Relaxed crystal structures

Ca2Ni2H5 (P4/mmm), relaxed in r2SCAN:
{"group": "P4/mmm", "cell": {"a": 3.457, "c": 7.157}, "sites": [["Ca", "1a", 0, 0, 0], ["Ca", "1b", 0, 0, 0.5], ["Ni", "2h", 0.5, 0.5, 0.2402], ["H", "1c", 0.5, 0.5, 0], ["H", "4i", 0, 0.5, 0.2564]]}

CaLa2Ni6 (P6/mmm), relaxed in r2SCAN:
{"group": "P6/mmm", "cell": {"a": 6.914, "c": 4.056}, "sites": [["Ca", "1a", 0, 0, 0], ["La", "2c", "1/3", "2/3", 0], ["Ni", "6k", 0.3331, 0, 0.5]]}

CaLa2Ni6 (P-3m1), relaxed in r2SCAN:
{"group": "P-3m1", "cell": {"a": 5.097, "c": 12.662}, "sites": [["Ca", "2d", "1/3", "2/3", 0.033], ["La", "2d", "1/3", "2/3", 0.2793], ["La", "2c", 0, 0, 0.3736], ["Ni", "1a", 0, 0, 0], ["Ni", "2d", "1/3", "2/3", 0.6661], ["Ni", "3f", 0.5, 0, 0.5], ["Ni", "6i", 0.8333, 0.1667, 0.1639]]}

HeCa16 (Im-3m), no spin, relaxed in r2SCAN:
{"group": "Im-3m", "cell": {"a": 11.215}, "sites": [["He", "2a", 0, 0, 0], ["Ca", "12e", 0.2634, 0, 0], ["Ca", "8c", 0.25, 0.25, 0.25], ["Ca", "12d", 0.25, 0, 0.5]]}

CaNi3ZnAl (P2/m), relaxed in r2SCAN:
{"group": "P2/m", "cell": {"a": 4.957, "b": 3.952, "c": 5.109, "beta": 117.89}, "sites": [["Ca", "1a", 0, 0, 0], ["Ni", "1h", 0.5, 0.5, 0.5], ["Ni", "2m", 0.3258, 0, 0.6492], ["Zn", "1e", 0.5, 0.5, 0], ["Al", "1f", 0, 0.5, 0.5]]}

CaNi3ZnAl (P-6m2), relaxed in r2SCAN:
{"group": "P-6m2", "cell": {"a": 5.201, "c": 3.774}, "sites": [["Ca", "1a", 0, 0, 0], ["Zn", "1c", "1/3", "2/3", 0], ["Al", "1e", "2/3", "1/3", 0], ["Ni", "3k", 0.5007, 0.4993, 0.5]]}

CaNi3ZnAl (P-6m2), relaxed in LDA:
{"group": "P-6m2", "cell": {"a": 5.095, "c": 3.731}, "sites": [["Ca", "1a", 0, 0, 0], ["Zn", "1c", "1/3", "2/3", 0], ["Al", "1e", "2/3", "1/3", 0], ["Ni", "3k", 0.5004, 0.4996, 0.5]]}

CaNi5As2 (Immm), relaxed in r2SCAN:
{"group": "Immm", "cell": {"a": 3.724, "b": 6.623, "c": 9.028}, "sites": [["Ca", "2a", 0, 0, 0], ["Ni", "2d", 0.5, 0, 0.5], ["Ni", "8l", 0, 0.1841, 0.3547], ["As", "4j", 0.5, 0, 0.249]]}

Ca2Ni3Ga5 (Ibam), relaxed in r2SCAN:
{"group": "Ibam", "cell": {"a": 9.756, "b": 12.294, "c": 5.56}, "sites": [["Ca", "8j", 0.2257, 0.3567, 0], ["Ni", "4a", 0, 0, 0.25], ["Ni", "8j", 0.0892, 0.6441, 0], ["Ga", "4b", 0.5, 0, 0.25], ["Ga", "8g", 0, 0.2104, 0.25], ["Ga", "8j", 0.1727, 0.0888, 0]]}

CaNi3ZnAl (P-62m), relaxed in r2SCAN:
{"group": "P-62m", "cell": {"a": 8.966, "c": 3.82}, "sites": [["Ca", "1a", 0, 0, 0], ["Ca", "2d", "1/3", "2/3", 0.5], ["Ni", "3f", 0.499, 0, 0], ["Ni", "6j", 0.1793, 0.8175, 0], ["Zn", "3g", 0.3143, 0, 0.5], ["Al", "3g", 0.6829, 0, 0.5]]}
